Relaxed surfaces of ZrHf2C2 (C2/m)

Miller indices refer to the conventional cell with roughly a = 5.7 Å, b = 9.9 Å, c = 5.7 Å, beta = 109.5°. A slab's termination, or an adsorbate's site, needn't be the most stable one. Unless it was free, the lattice is the bulk crystal's, which may come from another functional.

A (10-1) slab (16 C, 16 Hf and 8 Zr atoms), relaxed in r2SCAN:
40
Lattice="6.544 0 0 0 9.8504 0 0 0 22.28" pbc="T T F"
C 3.256 1.656 7.616
Hf 1.709 3.369 7.636
C 0.054 4.925 7.596
C 3.285 4.925 7.59
Hf 1.709 6.482 7.636
C 3.256 8.195 7.616
Zr 1.684 0 7.722
Zr 4.79 0 7.656
Hf 4.878 3.349 7.773
Hf 4.878 6.502 7.773
C 1.63 0 9.925
C 4.897 0 9.933
Hf 3.298 1.592 9.9
Hf 3.298 8.259 9.9
Hf 6.49 1.581 10.035
C 4.911 3.27 9.968
Zr 6.505 4.925 9.979
C 4.911 6.581 9.968
Hf 6.49 8.269 10.035
Zr 3.328 4.925 10.051
Zr 1.579 0 12.229
Hf 4.961 3.344 12.245
Hf 4.961 6.506 12.245
Zr 4.947 0 12.301
C 6.54 1.656 12.312
C 0.011 4.925 12.347
C 6.54 8.195 12.312
Hf 1.61 3.333 12.38
C 3.277 4.925 12.355
Hf 1.61 6.517 12.38
Hf 0.03 1.577 14.507
Hf 0.03 8.274 14.507
Hf 3.198 1.556 14.644
Zr 0.117 4.925 14.624
Zr 3.224 4.925 14.558
Hf 3.198 8.294 14.644
C 1.623 0 14.69
C 4.854 0 14.684
C 1.651 3.269 14.664
C 1.651 6.581 14.664

A (10-1) slab with CO added as an adsorbate (17 C, 16 Hf, 1 O and 8 Zr atoms), relaxed in r2SCAN with the first 20 atoms held:
42
Lattice="6.544 0 0 0 9.8504 0 0 0 22.28" pbc="T T F"
C 0.054 4.925 6.346
C 3.285 4.925 6.34
Zr 4.79 0 6.406
C 3.256 1.656 6.366
Hf 1.709 3.369 6.386
Hf 1.709 6.482 6.386
C 3.256 8.195 6.366
Zr 1.684 0 6.472
Hf 4.878 3.349 6.523
Hf 4.878 6.502 6.523
Hf 3.298 1.592 8.65
Hf 3.298 8.259 8.65
C 1.63 0 8.675
C 4.897 0 8.683
C 4.911 3.27 8.718
Zr 6.505 4.925 8.729
C 4.911 6.581 8.718
Hf 6.49 1.581 8.785
Zr 3.328 4.925 8.801
Hf 6.49 8.269 8.785
Zr 1.574 0.001 10.976
Hf 4.961 3.344 10.994
Hf 4.957 6.503 11.038
C 0 1.659 11.064
C 0.016 4.924 11.101
C 3.261 4.926 11.106
Hf 1.6 6.528 11.103
C 0.002 8.186 11.067
Zr 4.946 9.849 11.052
Hf 1.605 3.34 11.167
Hf 0.035 1.573 13.26
Hf 0.014 8.256 13.263
C 1.625 0.038 13.433
C 4.858 0.063 13.403
Hf 3.186 1.536 13.409
C 1.644 3.268 13.408
Zr 0.057 5.007 13.415
Zr 3.247 4.995 13.364
C 1.653 6.602 13.353
Hf 3.27 8.245 13.374
C 4.907 6.678 13.623
O 4.921 5.534 14.572

A (10-1) slab with CO added as an adsorbate (17 C, 16 Hf, 1 O and 8 Zr atoms), relaxed in r2SCAN with the first 20 atoms held:
42
Lattice="6.544 0 0 0 9.8504 0 0 0 22.28" pbc="T T F"
C 0.054 4.925 6.346
C 3.285 4.925 6.34
Zr 4.79 0 6.406
C 3.256 1.656 6.366
Hf 1.709 3.369 6.386
Hf 1.709 6.482 6.386
C 3.256 8.195 6.366
Zr 1.684 0 6.472
Hf 4.878 3.349 6.523
Hf 4.878 6.502 6.523
Hf 3.298 1.592 8.65
Hf 3.298 8.259 8.65
C 1.63 0 8.675
C 4.897 0 8.683
C 4.911 3.27 8.718
Zr 6.505 4.925 8.729
C 4.911 6.581 8.718
Hf 6.49 1.581 8.785
Zr 3.328 4.925 8.801
Hf 6.49 8.269 8.785
Zr 1.591 0.008 10.976
Hf 4.926 3.339 11.038
Hf 4.959 6.514 10.991
Zr 4.955 9.834 11.045
C 6.534 1.653 11.058
Hf 1.603 3.328 11.099
C 3.268 4.945 11.109
C 6.54 4.924 11.098
C 0.014 8.202 11.074
Hf 1.611 6.505 11.17
Hf 0.027 1.603 13.238
C 1.589 3.262 13.301
Zr 0.086 4.862 13.345
Hf 0.067 8.289 13.277
Zr 3.217 4.851 13.371
C 1.675 6.62 13.424
Hf 3.215 8.311 13.426
C 1.662 9.829 13.433
C 4.871 9.82 13.408
Hf 3.273 1.636 13.472
C 5.004 3.262 13.567
O 4.023 3.231 14.626
